Relaxed structures from a DFT study of gaseous GeCl(NMe2); name: chloro(dimethylamido)germanium

They can include metastable forms and fragments. An ion may have rearranged or come apart. Learned potentials proposed many of the starting structures.

The neutral form of GeCl(NMe2) (2 C, 1 Cl, 1 Ge, 6 H and 1 N atoms, singlet), relaxed in ωB97X-D3(BJ):
11
pbc="F F F"
Ge -1.968 0.859 -0.026
Cl -1.693 2.078 -1.845
C -0.105 -0.823 1.183
N -0.33 0.088 0.072
C 0.828 0.226 -0.79
H 0.719 -0.476 1.817
H -1.003 -0.898 1.805
H 0.143 -1.828 0.822
H 0.614 0.911 -1.607
H 1.112 -0.747 -1.21
H 1.684 0.61 -0.222

The cation of GeCl(NMe2) (2 C, 1 Cl, 1 Ge, 6 H and 1 N atoms, charge +1, doublet), relaxed in ωB97X-D3(BJ):
11
pbc="F F F"
Ge -1.653 1.578 -0.441
Cl -0.652 2.178 -2.212
C -0.605 -0.766 1.104
N -0.245 0.161 0.067
C 1.055 0.006 -0.525
H 0.069 -0.626 1.96
H -1.638 -0.621 1.425
H -0.458 -1.793 0.748
H 0.927 -0.52 -1.482
H 1.717 -0.578 0.116
H 1.483 0.981 -0.762

The anion of GeCl(NMe2) (2 C, 1 Cl, 1 Ge, 6 H and 1 N atoms, charge -1, doublet), relaxed in ωB97X-D3(BJ):
11
pbc="F F F"
Ge -1.407 1.631 -0.495
Cl -0.683 0.951 -2.684
C -0.697 -1.03 0.304
N -0.348 0.364 0.466
C 1.086 0.542 0.412
H -0.264 -1.642 1.114
H -1.784 -1.149 0.333
H -0.341 -1.447 -0.655
H 1.336 1.6 0.525
H 1.519 0.196 -0.544
H 1.584 -0.016 1.224
